Relaxed surfaces of HfFe2Si2 (Pbcm)

Miller indices refer to the conventional cell with roughly a = 7.5 Å, b = 7.1 Å, c = 5.1 Å. A slab's termination, or an adsorbate's site, needn't be the most stable one. Unless it was free, the lattice is the bulk crystal's, which may come from another functional.

A (011) slab (24 Fe, 12 Hf and 24 Si atoms), relaxed in r2SCAN:
60
Lattice="7.4207 0 0 0 8.679 0 0 0 26.0303" pbc="T T F"
Hf 1.674 1.107 7.614
Si 7.14 2.947 7.629
Si 4.29 5.412 7.705
Si 0.389 7.225 7.7
Fe 6.531 5.187 7.931
Fe 4.694 3.022 7.957
Si 4.258 0.566 8.053
Fe 6.561 0.792 8.107
Fe 2.795 7.287 8.109
Hf 1.808 4.569 8.29
Hf 5.562 7.19 9.379
Si 3.081 2.461 9.623
Fe 0.861 2.239 9.927
Si 6.997 4.275 9.901
Si 0.391 8.656 9.913
Fe 2.827 0.024 10.011
Fe 4.552 4.32 10.012
Fe 0.858 6.427 10.035
Si 3.121 6.207 10.174
Hf 5.58 1.63 10.363
Hf 1.845 4.186 11.552
Si 4.358 8.24 11.761
Fe 6.6 8.025 11.947
Si 0.418 1.445 11.995
Fe 2.867 1.458 12.021
Fe 4.576 5.799 12.012
Si 7.024 5.782 11.955
Fe 6.609 3.548 12.06
Si 4.352 3.341 12.226
Hf 1.841 7.391 12.391
Hf 5.58 1.288 13.638
Si 3.069 5.338 13.804
Fe 2.845 2.88 14.018
Fe 0.811 5.13 13.97
Fe 4.553 7.221 14.009
Si 7.003 7.234 14.035
Fe 0.821 0.654 14.083
Si 0.397 2.897 14.075
Si 3.063 0.439 14.269
Hf 5.576 4.493 14.478
Hf 1.84 7.049 15.667
Si 4.3 2.471 15.856
Fe 6.563 2.252 15.995
Fe 2.869 4.359 16.018
Fe 4.594 8.655 16.019
Si 7.03 0.023 16.117
Si 0.424 4.404 16.129
Fe 6.56 6.44 16.103
Si 4.34 6.217 16.407
Hf 1.859 1.489 16.651
Hf 5.613 4.109 17.74
Fe 4.626 1.392 17.921
Fe 0.859 7.886 17.922
Si 3.163 8.113 17.977
Fe 0.89 3.492 18.099
Fe 2.727 5.657 18.073
Si 7.032 1.454 18.33
Si 3.13 3.267 18.325
Si 0.281 5.732 18.401
Hf 5.747 7.572 18.416

A (100) slab (16 Fe, 8 Hf and 16 Si atoms), relaxed in r2SCAN:
40
Lattice="4.9918 0 0 0 7.0998 0 0 0 28.597" pbc="T T F"
Si 1.248 3.746 7.445
Si 3.744 6.904 7.445
Fe 0 1.775 7.97
Fe 2.496 1.775 7.97
Hf 3.744 4.219 8.559
Hf 1.248 6.431 8.559
Fe 1.248 3.634 9.792
Fe 3.744 7.016 9.792
Si 0 1.775 10.24
Si 2.496 1.775 10.24
Si 0 5.325 10.9
Si 2.496 5.325 10.9
Fe 1.248 0.076 11.428
Fe 3.744 3.474 11.428
Hf 3.744 0.68 12.425
Hf 1.248 2.87 12.425
Fe 0 5.325 13.443
Fe 2.496 5.325 13.443
Si 1.248 0.365 13.666
Si 3.744 3.185 13.666
Si 1.248 3.915 14.931
Si 3.744 6.735 14.931
Fe 0 1.775 15.154
Fe 2.496 1.775 15.154
Hf 3.744 4.229 16.172
Hf 1.248 6.42 16.172
Fe 1.248 3.626 17.169
Fe 3.744 7.024 17.169
Si 0 1.775 17.697
Si 2.496 1.775 17.697
Si 0 5.325 18.357
Si 2.496 5.325 18.357
Fe 1.248 0.084 18.805
Fe 3.744 3.466 18.805
Hf 3.744 0.669 20.038
Hf 1.248 2.881 20.038
Fe 0 5.325 20.627
Fe 2.496 5.325 20.627
Si 1.248 0.196 21.152
Si 3.744 3.354 21.152

A (001) slab (24 Fe, 12 Hf and 24 Si atoms), relaxed in r2SCAN:
60
Lattice="7.0998 0 0 0 7.4207 0 0 0 29.9754" pbc="T T F"
Si 1.527 7.074 7.534
Fe 1.842 4.746 7.795
Si 3.973 4.263 8.685
Hf 6.462 5.717 8.747
Fe 3.584 6.51 8.747
Hf 2.765 1.834 8.769
Si 0.354 3.187 8.75
Fe 0.119 0.94 8.922
Si 5.175 0.471 9.723
Fe 5.362 2.867 9.933
Si 1.744 7.011 9.988
Fe 1.804 4.603 10.138
Si 3.236 3.104 11.238
Si 6.74 4.345 11.199
Hf 4.27 5.62 11.185
Fe 3.442 0.857 11.278
Hf 0.739 1.865 11.262
Fe 7.001 6.593 11.288
Si 5.349 0.441 12.404
Fe 5.341 2.883 12.49
Si 1.787 7.004 12.487
Fe 1.779 4.566 12.563
Fe 0.093 0.818 13.746
Hf 2.854 1.846 13.745
Si 3.917 4.354 13.707
Hf 6.394 5.593 13.718
Fe 3.646 6.612 13.749
Si 0.361 3.08 13.768
Si 5.317 0.422 14.965
Fe 5.317 2.866 14.96
Fe 1.783 4.554 15.016
Si 1.783 6.999 15.01
Fe 3.453 0.809 16.227
Si 6.739 4.341 16.207
Hf 4.246 5.575 16.23
Fe 7.006 6.603 16.23
Hf 0.706 1.828 16.257
Si 3.183 3.067 16.269
Fe 5.32 2.855 17.413
Si 5.313 0.416 17.488
Fe 1.759 4.538 17.485
Si 1.751 6.98 17.571
Fe 0.099 0.828 18.687
Si 3.864 4.317 18.737
Hf 6.361 5.556 18.714
Fe 3.657 6.564 18.698
Hf 2.83 1.801 18.79
Si 0.36 3.076 18.776
Fe 5.296 2.818 19.837
Si 5.356 0.41 19.987
Fe 1.737 4.554 20.042
Si 1.925 6.95 20.253
Fe 6.981 6.481 21.053
Fe 3.516 0.911 21.229
Hf 0.638 1.703 21.228
Si 6.746 4.233 21.225
Hf 4.335 5.587 21.207
Si 3.127 3.158 21.29
Fe 5.258 2.675 22.18
Si 5.573 0.346 22.441

A (110) slab (16 Fe, 8 Hf and 16 Si atoms), relaxed in r2SCAN:
40
Lattice="4.9918 0 0 0 10.2701 0 0 0 23.9899" pbc="T T F"
Fe 1.248 10.194 7.463
Si 1.248 5.458 7.571
Si 2.528 1.97 7.801
Si 4.96 1.97 7.801
Fe 0.044 7.454 7.753
Fe 2.452 7.454 7.753
Hf 3.744 4.79 8.53
Hf 3.744 9.903 8.653
Fe 1.248 3.583 8.907
Si 1.248 8.808 9.31
Si 3.744 7.345 9.676
Fe 3.744 2.264 9.959
Hf 1.248 1.121 10.16
Hf 1.248 6.24 10.262
Si 2.502 3.869 10.934
Si 4.986 3.869 10.934
Si 3.744 0.426 11.311
Fe 2.497 8.645 11.349
Fe 4.991 8.645 11.349
Fe 3.744 5.892 11.382
Fe 0.001 2.079 12.64
Fe 2.495 2.079 12.64
Fe 1.248 4.832 12.608
Si 1.248 0.027 12.679
Si 0.006 6.855 13.055
Si 2.49 6.855 13.055
Hf 3.744 4.484 13.727
Hf 3.744 9.603 13.83
Fe 1.248 8.46 14.031
Si 1.248 3.378 14.314
Si 3.744 1.916 14.68
Fe 3.744 7.14 15.082
Hf 1.248 0.82 15.337
Hf 1.248 5.934 15.46
Fe 2.54 3.27 16.237
Fe 4.948 3.27 16.237
Si 0.032 8.754 16.188
Si 2.464 8.754 16.188
Si 3.744 5.266 16.418
Fe 3.744 0.53 16.527
